Relaxed structures from a DFT study of these cases:
- the reaction Al* + F* + HCOOH(g) → Al(HCOO)* + HF(g) at a top Al atom (originally bonded to 2 O and 2 F) on amorphous Al2O3 with 7.2 F per nm²
- the reaction Al(HCOO)* + 2 F* → Al vacancy + AlF2(HCOO)(g) at a top Al atom (originally bonded to 2 O and 2 F) on amorphous Al2O3 with 7.2 F per nm²
- the reaction Al* + 3 F* → Al vacancy + AlF3(g) at a top Al atom (originally bonded to 2 O and 2 F) on amorphous Al2O3 with 7.2 F per nm²
- the reaction Al* + 3 F* + HCOOH(g) → Al vacancy + AlF2(HCOO)(g) + HF(g) at a top Al atom (originally bonded to 2 O and 2 F) on amorphous Al2O3 with 7.2 F per nm²
- a top Al atom (originally bonded to 2 O and 2 F) carrying 1 HCOO (the surface has 1 F fewer) on amorphous Al2O3 with 7.2 F per nm²

They can include metastable forms and reference structures, such as a clean host or a free molecule. Learned potentials proposed many of the starting structures, and made any amorphous part.

A slab (Al36CF7H7O55), relaxed in r2SCAN+rVV10 with the first 52 atoms held:
106
Lattice="10.3634 0 0 -0.0736 10.699 0 0 0 30" pbc="T T F"
H 0.559 4.656 6
H 9.607 0.713 6.199
H 5.632 10.403 6.731
O 0.467 5.129 6.829
O 9.748 10.666 6.761
H 9.216 6.821 7.071
O 5.081 10.394 7.52
H 5.85 3.325 7.611
H 1.074 0.032 7.696
O 8.667 6.339 7.703
O 9.895 2.857 7.856
O 7.309 9.059 7.923
O 7.394 1.112 8.008
O 5.21 2.731 8.013
O 2.407 3.369 8.13
Al 9.449 4.684 8.081
Al 1.776 5.05 8.104
O 2.843 6.349 8.106
Al 8.641 10.293 8.097
O 1.708 0.529 8.281
Al 1.059 2.227 8.485
Al 5.694 1.061 8.626
O 7.882 4.029 8.639
O 9.609 8.793 8.656
Al 8.473 2.212 8.85
Al 5.698 9.097 8.78
Al 8.071 7.672 8.858
O 3.776 9.044 9.201
Al 3.864 3.176 9.336
O 0.419 4.942 9.326
O 9.387 0.712 9.424
Al 3.141 7.388 9.432
O 4.031 1.361 9.509
O 6.329 7.542 9.528
Al 2.936 10.63 9.5
O 5.972 10.427 9.972
Al 6.879 4.149 10.114
O 0.801 2.328 10.245
O 5.134 4.168 10.174
Al 10.305 8.272 10.16
O 1.593 7.613 10.329
O 9.011 7.104 10.36
O 7.605 2.534 10.503
O 2.728 4.054 10.619
Al 0.226 0.58 10.739
O 4.096 6.629 10.674
Al 0.954 4.024 10.781
O 1.936 10.629 10.955
O 7.274 5.504 11.122
Al 5.875 6.843 11.183
O 9.971 9.604 11.252
Al 4.009 4.947 11.604
Al 5.922 10.091 11.64
Al 8.886 5.884 11.681
O 10.037 4.494 11.906
Al 1.978 7.353 12.047
Al 8.079 1.846 12.077
O 9.795 1.288 12.226
O 6.352 8.449 12.222
O 2.363 5.755 12.424
O 4.435 10.573 12.521
O 6.956 0.554 12.553
O 5.286 5.882 12.578
O 0.317 7.529 12.737
Al 2.606 10.462 12.686
Al 10.04 9.212 12.946
O 2.792 8.573 13.064
O 2.369 1.57 13.153
O 8.008 3.179 13.195
O 3.733 3.967 13.18
O 8.709 5.914 13.5
Al 0.654 1.338 13.565
O 0.904 10.288 13.596
Al 9.597 4.119 13.76
Al 5.516 0.539 13.874
Al 2.437 4.953 14.033
Al 7.027 8.598 13.955
O 8.76 8.723 13.967
O 5.497 2.274 14.127
Al 3.663 2.458 14.081
Al 5.208 5.923 14.292
Al 10.171 6.778 14.326
O 0.68 5.21 14.384
O -0.013 2.618 14.501
Al 6.977 3.136 14.669
Al 2.864 7.931 14.738
O 3.516 6.28 14.794
O 6.52 7.114 14.765
O 6.362 10.047 14.836
F 3.928 0.736 14.858
O 6.218 4.708 15.063
Al 7.726 5.746 15.093
F 2.707 3.46 15.236
F 1.151 7.724 15.193
O 8.594 4.164 15.382
O 7.683 1.808 15.708
F 9.085 6.734 15.789
F 3.613 8.938 15.786
Al 9.346 2.526 16.023
O 10.162 0.736 16.197
Al 7.1 0.229 16.268
C 9.685 10.335 16.619
H 0.062 9.562 16.849
O 8.469 10.016 16.809
F 5.974 0.349 17.453
F 9.778 2.947 17.561

A slab (Al36CF7H7O55), relaxed in r2SCAN+rVV10 with the first 52 atoms held:
106
Lattice="10.3634 0 0 -0.0736 10.699 0 0 0 30" pbc="T T F"
H 0.559 4.656 6
H 9.607 0.713 6.199
H 5.632 10.403 6.731
O 0.467 5.129 6.829
O 9.748 10.666 6.761
H 9.216 6.821 7.071
O 5.081 10.394 7.52
H 5.85 3.325 7.611
H 1.074 0.032 7.696
O 8.667 6.339 7.703
O 9.895 2.857 7.856
O 7.309 9.059 7.923
O 7.394 1.112 8.008
O 5.21 2.731 8.013
O 2.407 3.369 8.13
Al 9.449 4.684 8.081
Al 1.776 5.05 8.104
O 2.843 6.349 8.106
Al 8.641 10.293 8.097
O 1.708 0.529 8.281
Al 1.059 2.227 8.485
Al 5.694 1.061 8.626
O 7.882 4.029 8.639
O 9.609 8.793 8.656
Al 8.473 2.212 8.85
Al 5.698 9.097 8.78
Al 8.071 7.672 8.858
O 3.776 9.044 9.201
Al 3.864 3.176 9.336
O 0.419 4.942 9.326
O 9.387 0.712 9.424
Al 3.141 7.388 9.432
O 4.031 1.361 9.509
O 6.329 7.542 9.528
Al 2.936 10.63 9.5
O 5.972 10.427 9.972
Al 6.879 4.149 10.114
O 0.801 2.328 10.245
O 5.134 4.168 10.174
Al 10.305 8.272 10.16
O 1.593 7.613 10.329
O 9.011 7.104 10.36
O 7.605 2.534 10.503
O 2.728 4.054 10.619
Al 0.226 0.58 10.739
O 4.096 6.629 10.674
Al 0.954 4.024 10.781
O 1.936 10.629 10.955
O 7.274 5.504 11.122
Al 5.875 6.843 11.183
O 9.971 9.604 11.252
Al 4.009 4.947 11.604
Al 5.922 10.091 11.64
Al 8.886 5.884 11.681
O 10.037 4.494 11.906
Al 1.978 7.352 12.047
Al 8.08 1.846 12.078
O 9.796 1.288 12.226
O 6.351 8.448 12.223
O 2.364 5.755 12.424
O 4.435 10.572 12.522
O 6.957 0.554 12.553
O 5.286 5.881 12.579
O 0.317 7.527 12.736
Al 2.605 10.461 12.685
Al 10.04 9.211 12.946
O 2.792 8.572 13.063
O 2.371 1.568 13.155
O 8.01 3.177 13.197
O 3.734 3.966 13.181
O 8.71 5.912 13.501
Al 0.654 1.338 13.565
O 0.904 10.288 13.596
Al 9.597 4.118 13.76
Al 5.515 0.537 13.876
Al 2.438 4.952 14.034
Al 7.027 8.596 13.956
O 8.761 8.721 13.967
O 5.499 2.272 14.132
Al 3.665 2.458 14.083
Al 5.208 5.922 14.292
Al 10.171 6.778 14.325
O 0.681 5.209 14.383
O -0.012 2.618 14.503
Al 6.978 3.135 14.67
Al 2.865 7.931 14.738
O 3.516 6.279 14.794
O 6.521 7.113 14.766
O 6.364 10.046 14.836
F 3.927 0.735 14.859
O 6.218 4.708 15.063
Al 7.726 5.746 15.093
F 2.71 3.458 15.239
F 1.151 7.723 15.193
O 8.594 4.164 15.382
O 7.684 1.809 15.711
F 9.085 6.733 15.789
F 3.616 8.938 15.784
Al 9.347 2.529 16.025
O 10.164 0.739 16.204
Al 7.1 0.23 16.268
C 9.686 10.339 16.627
O 8.469 10.019 16.813
H 0.063 9.567 16.86
F 5.967 0.35 17.447
F 9.778 2.953 17.563

A slab (Al36CF7H7O55), relaxed in r2SCAN+rVV10 with the first 52 atoms held:
106
Lattice="10.3634 0 0 -0.0736 10.699 0 0 0 30" pbc="T T F"
H 0.559 4.656 6
H 9.607 0.713 6.199
H 5.632 10.403 6.731
O 0.467 5.129 6.829
O 9.748 10.666 6.761
H 9.216 6.821 7.071
O 5.081 10.394 7.52
H 5.85 3.325 7.611
H 1.074 0.032 7.696
O 8.667 6.339 7.703
O 9.895 2.857 7.856
O 7.309 9.059 7.923
O 7.394 1.112 8.008
O 5.21 2.731 8.013
O 2.407 3.369 8.13
Al 9.449 4.684 8.081
Al 1.776 5.05 8.104
O 2.843 6.349 8.106
Al 8.641 10.293 8.097
O 1.708 0.529 8.281
Al 1.059 2.227 8.485
Al 5.694 1.061 8.626
O 7.882 4.029 8.639
O 9.609 8.793 8.656
Al 8.473 2.212 8.85
Al 5.698 9.097 8.78
Al 8.071 7.672 8.858
O 3.776 9.044 9.201
Al 3.864 3.176 9.336
O 0.419 4.942 9.326
O 9.387 0.712 9.424
Al 3.141 7.388 9.432
O 4.031 1.361 9.509
O 6.329 7.542 9.528
Al 2.936 10.63 9.5
O 5.972 10.427 9.972
Al 6.879 4.149 10.114
O 0.801 2.328 10.245
O 5.134 4.168 10.174
Al 10.305 8.272 10.16
O 1.593 7.613 10.329
O 9.011 7.104 10.36
O 7.605 2.534 10.503
O 2.728 4.054 10.619
Al 0.226 0.58 10.739
O 4.096 6.629 10.674
Al 0.954 4.024 10.781
O 1.936 10.629 10.955
O 7.274 5.504 11.122
Al 5.875 6.843 11.183
O 9.971 9.604 11.252
Al 4.009 4.947 11.604
Al 5.909 10.116 11.646
Al 8.892 5.879 11.677
O 10.034 4.485 11.91
Al 1.98 7.338 12.043
Al 8.097 1.847 12.071
O 9.822 1.339 12.193
O 6.341 8.45 12.197
O 2.36 5.735 12.42
O 6.954 0.569 12.554
O 5.284 5.877 12.577
O 4.432 10.572 12.565
O 0.318 7.51 12.707
Al 2.584 10.463 12.694
Al 10.032 9.197 12.953
O 2.816 8.543 13.055
O 2.324 1.546 13.249
O 8.02 3.147 13.229
O 3.74 3.965 13.207
O 8.675 5.887 13.489
Al 0.545 1.274 13.648
O 0.947 10.233 13.565
Al 9.602 4.113 13.771
Al 5.506 0.518 13.93
Al 7.02 8.498 13.89
O 8.77 8.518 13.942
Al 2.403 4.948 14.037
Al 3.644 2.449 14.107
O 5.503 2.254 14.175
Al 5.157 5.872 14.288
Al 10.101 6.816 14.307
F 9.217 0.286 14.406
O 0.649 5.238 14.384
O 0.003 2.636 14.608
Al 6.982 3.138 14.695
Al 2.832 7.918 14.729
O 3.48 6.264 14.804
O 6.46 7.09 14.759
O 6.505 10.026 14.791
F 3.963 0.704 14.93
O 6.193 4.693 15.079
Al 7.69 5.754 15.081
F 1.115 7.742 15.18
F 2.706 3.469 15.266
O 8.574 4.211 15.381
Al 7.93 0.189 15.536
O 7.727 1.892 15.823
F 9.034 6.728 15.802
F 3.602 8.907 15.789
Al 9.383 2.74 16.157
O 10.209 1.06 16.839
O 8.632 10.107 16.941
C 9.742 10.666 17.273
F 9.729 3.404 17.639
H 0.004 10.11 17.976

A slab (Al36CF7H7O55), relaxed in r2SCAN+rVV10 with the first 52 atoms held:
106
Lattice="10.3634 0 0 -0.0736 10.699 0 0 0 30" pbc="T T F"
H 0.559 4.656 6
H 9.607 0.713 6.199
H 5.632 10.403 6.731
O 0.467 5.129 6.829
O 9.748 10.666 6.761
H 9.216 6.821 7.071
O 5.081 10.394 7.52
H 5.85 3.325 7.611
H 1.074 0.032 7.696
O 8.667 6.339 7.703
O 9.895 2.857 7.856
O 7.309 9.059 7.923
O 7.394 1.112 8.008
O 5.21 2.731 8.013
O 2.407 3.369 8.13
Al 9.449 4.684 8.081
Al 1.776 5.05 8.104
O 2.843 6.349 8.106
Al 8.641 10.293 8.097
O 1.708 0.529 8.281
Al 1.059 2.227 8.485
Al 5.694 1.061 8.626
O 7.882 4.029 8.639
O 9.609 8.793 8.656
Al 8.473 2.212 8.85
Al 5.698 9.097 8.78
Al 8.071 7.672 8.858
O 3.776 9.044 9.201
Al 3.864 3.176 9.336
O 0.419 4.942 9.326
O 9.387 0.712 9.424
Al 3.141 7.388 9.432
O 4.031 1.361 9.509
O 6.329 7.542 9.528
Al 2.936 10.63 9.5
O 5.972 10.427 9.972
Al 6.879 4.149 10.114
O 0.801 2.328 10.245
O 5.134 4.168 10.174
Al 10.305 8.272 10.16
O 1.593 7.613 10.329
O 9.011 7.104 10.36
O 7.605 2.534 10.503
O 2.728 4.054 10.619
Al 0.226 0.58 10.739
O 4.096 6.629 10.674
Al 0.954 4.024 10.781
O 1.936 10.629 10.955
O 7.274 5.504 11.122
Al 5.875 6.843 11.183
O 9.971 9.604 11.252
Al 4.009 4.947 11.604
Al 5.923 10.099 11.649
Al 8.888 5.88 11.684
O 10.041 4.487 11.912
Al 1.972 7.352 12.044
Al 8.089 1.851 12.071
O 9.804 1.294 12.225
O 6.352 8.444 12.215
O 2.356 5.76 12.421
O 6.982 0.553 12.541
O 5.285 5.876 12.577
O 4.451 10.564 12.571
O 0.314 7.517 12.729
Al 2.613 10.449 12.685
Al 10.042 9.201 12.948
O 2.791 8.57 13.055
O 2.376 1.542 13.185
O 8.023 3.186 13.192
O 3.702 3.974 13.169
O 8.704 5.902 13.502
Al 0.647 1.316 13.569
O 0.905 10.274 13.596
Al 9.605 4.111 13.776
Al 5.56 0.556 13.911
Al 7.035 8.571 13.94
O 5.478 2.308 13.969
Al 2.427 4.958 14.03
O 8.77 8.675 13.963
Al 3.665 2.463 14.06
Al 5.197 5.933 14.288
Al 10.157 6.786 14.33
O 0.672 5.201 14.385
O 10.324 2.56 14.543
Al 6.907 3.152 14.601
Al 2.858 7.935 14.731
O 3.508 6.282 14.794
O 6.51 7.108 14.761
O 6.473 10.066 14.808
F 4.011 0.799 14.939
O 6.202 4.714 15.057
Al 7.721 5.745 15.094
F 2.715 3.459 15.234
F 1.156 7.715 15.185
O 8.596 4.169 15.397
O 7.515 1.868 15.681
F 3.668 8.938 15.743
F 9.086 6.706 15.793
F 9.384 0.428 15.897
Al 7.653 0.104 16.045
Al 9.207 2.503 15.966
O 7.867 9.07 16.959
F 9.786 2.599 17.504
O 6.89 0.087 17.76
C 7.216 9.586 17.905
H 6.997 9.034 18.823
